Relaxed structures: Pnma Cr3C(010) on Fd-3m YNi2(111)

2 cells of Cr3C(010) on 2 of YNi2(111), with [100] along [10-1]; the film is strained by −2.7% and −3.2% in the plane and +3.2% along its normal. The learned potential PET-MAD placed the film on the substrate, for up to three pairs of terminations. DFT then relaxed up to 6 Å on each side of the interface, with the rest of the substrate held and the rest of the film rigid, and the same atoms of each slab alone.

The interface (16 C, 48 Cr, 24 Ni and 12 Y atoms), relaxed in r2SCAN+rVV10:
100
Lattice="5.0211 0 0 0 8.6969 0 0 0 38.4" pbc="T T F"
Y 0.013 2.9 6.632
Y 2.523 7.248 6.632
Ni 1.253 0.721 8.147
Ni 3.764 0.725 8.147
Ni 2.513 2.896 8.148
Ni 1.254 5.073 8.147
Ni 3.764 5.069 8.147
Ni 0.002 7.244 8.148
Y 0.002 2.898 9.675
Y 2.512 7.246 9.675
Ni 2.511 1.449 10.171
Ni 0 5.798 10.171
Y 2.51 4.346 10.681
Y 5.021 8.695 10.681
Ni 2.511 0 12.206
Ni 1.255 2.174 12.206
Ni 3.766 2.174 12.206
Ni 0 4.348 12.206
Ni 1.255 6.523 12.206
Ni 3.766 6.523 12.206
Y 2.496 4.357 13.771
Y 0.003 8.681 13.756
Ni 5.004 2.926 14.204
Ni 2.52 7.246 14.277
Y 2.518 1.427 14.717
Y 5.014 5.814 14.796
Ni 0.076 1.482 16.157
Ni 3.756 3.623 16.238
Ni 1.219 3.609 16.255
Ni 2.446 5.823 16.334
Ni 1.306 7.946 16.327
Ni 3.787 7.923 16.396
Y 2.791 1.431 17.755
Y 4.817 5.701 17.891
Ni 0.312 0.261 18.179
Ni 2.29 4.417 18.266
Cr 2.08 7.118 18.946
Cr 3.96 7.907 19.673
Cr 1.201 2.464 19.789
Cr 3.805 3.539 19.77
Cr 0.966 4.673 20.415
Cr 3.259 5.604 20.42
Cr 1.048 0.173 20.463
Cr 3.507 1.251 20.513
Cr 0.17 6.726 21.603
Cr 0.174 2.553 21.75
C 4.432 4.453 21.679
Cr 2.659 7.644 21.68
C 1.906 1.516 21.758
Cr 2.685 3.36 21.755
C 4.447 8.572 21.758
C 1.921 5.809 21.886
Cr 0.929 0.305 23.019
Cr 3.449 1.106 22.993
Cr 0.892 4.66 23.068
Cr 3.458 5.492 23.057
Cr 1.612 2.462 23.826
Cr 4.125 3.293 23.846
Cr 1.608 6.835 23.816
Cr 4.149 7.647 23.809
Cr 2.384 0.265 25.113
Cr 4.865 1.142 25.112
C 3.118 2.153 25.113
C 0.632 3.666 25.117
Cr 2.384 4.613 25.113
Cr 4.865 5.49 25.112
C 3.118 6.502 25.113
C 0.632 8.014 25.117
Cr 1.601 2.461 26.421
Cr 4.14 3.319 26.416
Cr 1.601 6.809 26.421
Cr 4.14 7.667 26.416
Cr 0.896 0.331 27.195
Cr 3.441 1.185 27.195
Cr 0.896 4.679 27.195
Cr 3.441 5.533 27.195
C 1.907 1.519 28.49
Cr 0.164 2.501 28.519
Cr 2.668 3.356 28.504
C 4.413 4.328 28.503
C 1.907 5.868 28.49
Cr 0.164 6.85 28.519
Cr 2.668 7.704 28.504
C 4.413 8.676 28.503
Cr 0.919 0.33 29.77
Cr 3.43 1.182 29.767
Cr 0.919 4.678 29.77
Cr 3.43 5.531 29.767
Cr 1.58 2.485 30.652
Cr 4.087 3.375 30.653
Cr 1.58 6.833 30.652
Cr 4.087 7.723 30.653
C 3.162 2.039 31.684
C 0.649 3.822 31.681
C 3.162 6.387 31.684
C 0.649 8.171 31.681
Cr 2.436 0.261 31.756
Cr 4.949 1.251 31.753
Cr 2.436 4.61 31.756
Cr 4.949 5.599 31.753

The strained slab of Pnma Cr3C(010) alone (16 C and 48 Cr atoms), relaxed in r2SCAN+rVV10:
64
Lattice="5.0211 0 0 0 8.6969 0 0 0 25.6" pbc="T T F"
Cr 1.396 2.27 6.761
Cr 3.903 3.529 6.761
Cr 1.396 6.617 6.762
Cr 3.902 7.876 6.76
Cr 0.97 0.15 7.454
Cr 3.483 1.298 7.454
Cr 0.971 4.499 7.456
Cr 3.483 5.646 7.455
Cr 0.184 2.453 8.721
Cr 2.694 3.339 8.724
Cr 0.183 6.803 8.721
Cr 2.694 7.69 8.724
C 1.926 1.478 8.756
C 4.436 4.315 8.758
C 1.926 5.828 8.757
C 4.436 8.666 8.757
Cr 0.931 0.314 10.027
Cr 3.441 1.132 10.027
Cr 0.931 4.663 10.026
Cr 3.441 5.481 10.027
Cr 1.621 2.477 10.843
Cr 4.143 3.311 10.84
Cr 1.621 6.826 10.842
Cr 4.143 7.659 10.841
Cr 2.393 0.272 12.122
Cr 4.875 1.149 12.12
C 3.128 2.16 12.122
C 0.641 3.673 12.125
Cr 2.393 4.62 12.122
Cr 4.875 5.497 12.12
C 3.128 6.508 12.122
C 0.641 8.021 12.125
Cr 1.61 2.468 13.429
Cr 4.149 3.326 13.424
Cr 1.61 6.816 13.429
Cr 4.149 7.674 13.424
Cr 0.905 0.338 14.203
Cr 3.45 1.192 14.203
Cr 0.905 4.686 14.203
Cr 3.45 5.54 14.203
C 1.916 1.526 15.499
Cr 0.174 2.508 15.527
Cr 2.677 3.363 15.512
C 4.422 4.335 15.512
C 1.916 5.875 15.499
Cr 0.174 6.857 15.527
Cr 2.677 7.711 15.512
C 4.422 8.683 15.512
Cr 0.928 0.337 16.778
Cr 3.439 1.189 16.775
Cr 0.928 4.685 16.778
Cr 3.439 5.538 16.775
Cr 1.59 2.492 17.66
Cr 4.096 3.382 17.662
Cr 1.59 6.84 17.66
Cr 4.096 7.73 17.662
C 3.171 2.046 18.692
C 0.659 3.829 18.689
C 3.171 6.394 18.692
C 0.659 8.178 18.689
Cr 2.445 0.268 18.764
Cr 4.958 1.258 18.762
Cr 2.445 4.617 18.764
Cr 4.958 5.606 18.762

The interface (16 C, 48 Cr, 24 Ni and 12 Y atoms), relaxed in r2SCAN+rVV10:
100
Lattice="5.0211 0 0 0 8.6969 0 0 0 38.4" pbc="T T F"
Ni 1.246 0.717 7.032
Ni 3.77 0.719 7.03
Ni 2.508 2.905 7.03
Ni 1.26 5.067 7.03
Ni 3.757 5.066 7.032
Ni 5.019 7.254 7.03
Y 5.021 2.897 8.093
Y 2.51 7.245 8.093
Ni 2.51 1.448 8.971
Ni 5.02 5.796 8.971
Y 2.51 4.346 9.417
Y 5.021 8.695 9.417
Ni 1.243 2.181 10.952
Ni 3.775 2.18 10.951
Ni 5.021 4.334 10.952
Ni 1.265 6.529 10.951
Ni 3.753 6.529 10.952
Ni 2.51 8.683 10.952
Y 0.007 0.002 12.482
Y 2.515 4.358 12.478
Ni 0 2.903 12.979
Ni 2.521 7.254 12.982
Y 2.52 1.461 13.487
Y 0.007 5.807 13.51
Ni 0.024 1.462 15.034
Ni 1.268 3.648 15.012
Ni 3.782 3.656 15.029
Ni 2.52 5.813 15.02
Ni 1.272 8.001 15.02
Ni 3.785 8.003 15.027
Y 2.579 1.521 16.549
Y 5.011 5.855 16.606
Ni 0.033 0.054 17.113
Ni 2.526 4.436 17.078
Y 0.079 2.884 17.546
Y 2.474 7.341 17.523
Cr 3.566 4.88 19.145
Cr 3.776 0.661 19.261
Cr 1.231 0.718 19.383
Cr 1.17 5.056 19.394
Cr 2.728 2.546 19.931
Cr 0.115 7.395 19.903
Cr 2.825 6.745 20.139
Cr 0.206 3.076 20.225
C 1.245 6.361 21.294
Cr 2.011 0.039 21.372
Cr 4.503 0.95 21.357
C 1.284 1.876 21.359
Cr 2.042 4.509 21.387
Cr 4.553 5.29 21.376
C 3.745 3.493 21.484
C 3.792 7.822 21.499
Cr 2.765 2.26 22.623
Cr 0.298 3.092 22.675
Cr 2.769 6.615 22.681
Cr 0.28 7.441 22.66
Cr 3.48 0.091 23.482
Cr 0.956 0.929 23.467
Cr 3.478 4.436 23.464
Cr 0.95 5.277 23.477
C 2.462 1.244 24.755
Cr 4.209 2.255 24.753
Cr 1.727 3.132 24.755
C 4.996 4.079 24.758
C 2.462 5.592 24.755
Cr 4.209 6.603 24.753
Cr 1.727 7.48 24.755
C 4.996 8.428 24.758
Cr 3.484 0.078 26.057
Cr 0.945 0.935 26.062
Cr 3.484 4.426 26.057
Cr 0.945 5.284 26.062
Cr 2.784 2.212 26.836
Cr 0.239 3.066 26.836
Cr 2.784 6.56 26.836
Cr 0.239 7.414 26.836
Cr 2.012 0.041 28.145
C 1.251 1.877 28.131
C 3.756 3.417 28.144
Cr 2.012 4.389 28.145
C 1.251 6.226 28.131
C 3.756 7.766 28.144
Cr 4.529 0.895 28.16
Cr 4.529 5.244 28.16
Cr 2.773 2.214 29.408
Cr 0.262 3.067 29.411
Cr 2.773 6.563 29.408
Cr 0.262 7.415 29.411
Cr 3.43 0.022 30.294
Cr 0.924 0.912 30.293
Cr 3.43 4.37 30.294
Cr 0.924 5.26 30.293
C 2.506 1.358 31.325
C 5.014 3.923 31.322
C 2.506 5.706 31.325
C 5.014 8.271 31.322
Cr 4.292 2.146 31.395
Cr 1.78 3.135 31.397
Cr 4.292 6.494 31.395
Cr 1.78 7.484 31.397

The interface (16 C, 48 Cr, 24 Ni and 12 Y atoms), relaxed in r2SCAN+rVV10:
100
Lattice="5.0211 0 0 0 8.6969 0 0 0 38.4" pbc="T T F"
Ni 1.246 0.717 6.995
Ni 3.77 0.719 6.993
Ni 2.508 2.905 6.994
Ni 1.26 5.067 6.993
Ni 3.757 5.066 6.995
Ni 5.019 7.254 6.994
Y 5.021 2.897 8.056
Y 2.51 7.245 8.056
Ni 2.51 1.448 8.935
Ni 5.02 5.796 8.935
Y 2.51 4.346 9.381
Y 5.021 8.695 9.381
Ni 1.243 2.181 10.916
Ni 3.775 2.18 10.915
Ni 5.021 4.334 10.915
Ni 1.265 6.529 10.915
Ni 3.753 6.529 10.916
Ni 2.51 8.683 10.915
Y 2.51 4.323 12.446
Y 0 0.013 12.453
Ni 2.507 7.256 12.937
Ni 5.015 2.873 12.952
Y 5.02 5.798 13.408
Y 2.51 1.442 13.512
Ni 1.259 3.604 14.978
Ni 3.785 3.596 14.996
Ni 2.5 5.798 14.952
Ni 1.274 7.97 15
Ni 3.766 7.957 14.982
Ni 0.04 1.438 15.053
Y 5.002 5.775 16.441
Y 2.67 1.413 16.642
Ni 2.547 4.337 16.943
Ni 0.007 8.635 17.064
Y 2.496 7.14 17.603
Y 0.258 2.896 17.675
C 0.074 7.479 18.704
Cr 3.672 0.359 19.33
Cr 0.956 0.654 19.282
Cr 3.069 4.364 19.261
Cr 0.644 5.518 19.347
C 2.425 1.973 19.415
C 4.861 3.836 19.745
C 2.444 6.078 19.692
Cr 4.022 6.863 20.379
Cr 1.449 7.575 20.439
Cr 3.989 2.38 20.604
Cr 1.474 3.204 20.608
Cr 4.716 0.254 21.535
Cr 2.183 1.055 21.451
Cr 4.642 4.645 21.525
Cr 2.173 5.436 21.524
Cr 0.422 2.414 22.743
Cr 2.925 3.274 22.736
Cr 0.397 6.791 22.698
Cr 2.915 7.62 22.688
C 3.685 1.435 22.763
C 1.151 4.257 22.77
C 3.667 5.795 22.838
C 1.185 8.619 22.811
Cr 4.674 0.259 24.08
Cr 2.183 1.097 24.053
Cr 4.679 4.61 24.081
Cr 2.144 5.447 24.081
Cr 3.965 2.439 24.828
Cr 1.489 3.293 24.829
Cr 3.965 6.787 24.828
Cr 1.489 7.642 24.829
Cr 3.248 0.27 26.132
Cr 0.704 1.142 26.131
C 2.458 2.088 26.131
C 4.989 3.6 26.132
Cr 3.248 4.619 26.132
Cr 0.704 5.491 26.131
C 2.458 6.437 26.131
C 4.989 7.948 26.132
Cr 3.982 2.437 27.407
Cr 1.484 3.311 27.398
Cr 3.982 6.785 27.407
Cr 1.484 7.659 27.398
Cr 4.686 0.275 28.233
Cr 2.17 1.123 28.231
Cr 4.686 4.623 28.233
Cr 2.17 5.471 28.231
C 3.67 1.411 29.525
Cr 0.416 2.438 29.506
Cr 2.929 3.315 29.507
C 1.162 4.335 29.528
C 3.67 5.76 29.525
Cr 0.416 6.786 29.506
Cr 2.929 7.663 29.507
C 1.162 8.683 29.528
Cr 4.648 0.158 30.867
Cr 2.131 1.252 30.868
Cr 4.648 4.506 30.867
Cr 2.131 5.6 30.868
Cr 4.413 2.358 31.416
Cr 1.907 3.382 31.417
Cr 4.413 6.707 31.416
Cr 1.907 7.731 31.417

The strained slab of Pnma Cr3C(010) alone (16 C and 48 Cr atoms), relaxed in r2SCAN+rVV10:
64
Lattice="5.0211 0 0 0 8.6969 0 0 0 25.6" pbc="T T F"
Cr 3.156 0.162 6.821
Cr 0.647 1.151 6.819
Cr 3.156 4.51 6.821
Cr 0.647 5.499 6.819
C 2.437 1.937 6.885
C 4.947 3.725 6.885
C 2.437 6.285 6.885
C 4.947 8.073 6.885
Cr 4.001 2.416 7.927
Cr 1.489 3.244 7.926
Cr 4.001 6.765 7.927
Cr 1.489 7.593 7.926
Cr 4.666 0.261 8.821
Cr 2.154 1.054 8.821
Cr 4.666 4.609 8.821
Cr 2.154 5.403 8.821
C 3.671 1.421 10.131
Cr 0.405 2.411 10.077
Cr 2.914 3.252 10.072
C 1.158 4.242 10.13
C 3.671 5.769 10.131
Cr 0.405 6.759 10.077
Cr 2.914 7.601 10.072
C 1.158 8.59 10.13
Cr 4.671 0.244 11.412
Cr 2.16 1.068 11.409
Cr 4.671 4.593 11.412
Cr 2.16 5.417 11.409
Cr 3.957 2.411 12.176
Cr 1.48 3.265 12.176
Cr 3.957 6.76 12.176
Cr 1.48 7.614 12.176
Cr 3.24 0.242 13.479
Cr 0.696 1.114 13.478
C 2.45 2.061 13.479
C 4.981 3.572 13.479
Cr 3.24 4.591 13.479
Cr 0.696 5.463 13.478
C 2.45 6.409 13.479
C 4.981 7.92 13.479
Cr 1.475 3.283 14.745
Cr 1.475 7.631 14.745
Cr 3.973 2.409 14.755
Cr 3.973 6.758 14.755
Cr 4.678 0.247 15.58
Cr 2.162 1.095 15.579
Cr 4.678 4.595 15.58
Cr 2.162 5.443 15.579
C 3.662 1.383 16.872
Cr 0.408 2.41 16.854
Cr 2.92 3.287 16.854
C 1.154 4.307 16.875
C 3.662 5.732 16.872
Cr 0.408 6.759 16.854
Cr 2.92 7.636 16.854
C 1.154 8.655 16.875
Cr 4.64 0.13 18.214
Cr 2.123 1.224 18.215
Cr 4.64 4.478 18.214
Cr 2.123 5.572 18.215
Cr 4.405 2.33 18.764
Cr 1.899 3.355 18.765
Cr 4.405 6.679 18.764
Cr 1.899 7.703 18.765
